Relaxed structures: InAs/Al0.4375Ga0.5625P0.0625Sb0.9375 on InP(001)

Each layer is strained to the substrate's lattice, and an alloy is one quasirandom cell.

Bulk Al0.4375Ga0.5625P0.0625Sb0.9375, strained in its (001) plane (7 Al, 9 Ga, 1 P and 15 Sb atoms), relaxed in r2SCAN+rVV10:
32
Lattice="8.3226 0 0 0 8.3226 0 0 0 12.5532" pbc="T T T"
Ga -0.001 4.169 0.773
Ga 4.167 4.199 0.807
Al 0 8.318 0.791
Al 4.167 8.301 0.821
Sb 2.062 4.198 2.37
Sb 6.266 4.196 2.378
Sb 2.062 8.282 2.403
Sb 6.266 8.282 2.411
Al 2.08 2.09 3.921
Al 6.245 2.088 3.93
Ga 6.371 6.228 4.048
Al 1.924 6.229 4.062
Sb 0.003 2.088 5.511
Sb 4.161 2.082 5.519
Sb 4.166 6.24 5.501
P 8.308 6.228 5.489
Ga 8.316 4.305 6.945
Al 8.316 8.157 6.925
Ga 4.168 4.172 7.074
Ga 4.167 8.312 7.081
Sb 2.05 4.193 8.577
Sb 6.271 4.186 8.594
Sb 2.046 8.294 8.586
Sb 6.275 8.302 8.603
Al 2.064 2.087 10.157
Ga 6.265 2.088 10.164
Ga 2.084 6.238 10.182
Ga 6.241 6.239 10.19
Sb 0.003 6.24 11.749
Sb 4.171 2.093 11.769
Sb 8.32 2.085 11.766
Sb 4.161 6.245 11.751

A superlattice of the two layers (12 Al, 24 As, 12 Ga, 24 In, 2 P and 22 Sb atoms), relaxed in r2SCAN:
96
Lattice="8.3226 0 0 0 8.3226 0 0 0 37.7563" pbc="T T T"
In 0 4.285 0.689
In 0 8.2 0.682
In 4.166 4.179 0.84
In 4.166 8.301 0.829
As 2.04 4.191 2.339
As 6.288 4.189 2.343
As 2.041 8.291 2.333
As 6.287 8.293 2.337
In 2.044 2.078 3.889
In 6.283 2.078 3.894
In 2.076 6.243 3.952
In 6.25 6.243 3.952
As 4.162 2.079 5.444
As 0.003 2.079 5.517
As 0.002 6.242 5.533
As 4.163 6.242 5.516
In 0.002 0.002 7.101
In 4.163 0.018 7.07
In 4.163 4.141 7.069
In 0.002 4.157 7.1
As 2.09 0.004 8.667
As 6.235 0.004 8.666
As 2.09 4.156 8.666
As 6.235 4.156 8.666
In 2.085 6.241 10.246
In 6.24 6.241 10.246
In 2.083 2.08 10.251
In 6.241 2.08 10.251
As 0.001 2.079 11.828
As 4.162 2.079 11.829
As 0.001 6.243 11.832
As 4.162 6.243 11.829
In 0.001 0.005 13.417
In 4.162 0.001 13.41
In 0.001 4.156 13.412
In 4.162 4.16 13.405
As 2.086 0.011 14.996
As 6.237 0.01 14.995
As 2.086 4.151 14.989
As 6.237 4.152 14.988
In 2.102 2.086 16.592
In 6.22 2.086 16.588
In 2.08 6.238 16.553
In 6.242 6.238 16.553
As 0 6.237 18.143
As 4.161 6.246 18.148
As 4.163 2.091 18.236
As 8.32 2.084 18.157
Ga 0 4.164 19.506
Al 0 8.318 19.484
Al 4.161 8.286 19.543
Ga 4.162 4.215 19.563
Sb 2.053 4.202 21.117
Sb 6.269 4.198 21.12
Sb 2.051 8.276 21.119
Sb 6.271 8.281 21.122
Al 2.077 2.077 22.643
Al 6.243 2.077 22.653
Al 1.916 6.24 22.795
Ga 6.373 6.24 22.777
Sb 0.001 2.086 24.235
Sb 4.158 2.079 24.241
Sb 4.163 6.243 24.227
P 8.305 6.234 24.224
Ga 8.313 4.304 25.671
Al 8.313 8.163 25.658
Ga 4.165 4.17 25.798
Ga 4.165 8.313 25.812
Sb 2.048 4.191 27.305
Sb 6.268 4.184 27.323
Sb 2.044 8.296 27.319
Sb 6.272 8.304 27.336
Al 2.063 2.088 28.891
Ga 6.263 2.089 28.9
Ga 2.081 6.237 28.914
Ga 6.24 6.238 28.921
Sb 4.168 2.096 30.507
Sb 8.32 2.085 30.501
Sb 0 6.24 30.484
Sb 4.16 6.246 30.484
Ga 4.166 4.203 32.101
Ga 8.321 4.168 32.065
Al 4.166 8.302 32.107
Al 8.322 8.319 32.081
Sb 2.058 4.2 33.666
Sb 6.267 4.196 33.674
Sb 2.064 8.278 33.69
Sb 6.264 8.28 33.699
Al 2.091 2.085 35.21
Al 6.235 2.083 35.223
Al 1.915 6.233 35.363
Ga 6.391 6.231 35.351
Sb 0.005 2.085 36.776
Sb 4.161 2.084 36.804
Sb 4.164 6.234 36.768
P 8.315 6.239 36.775
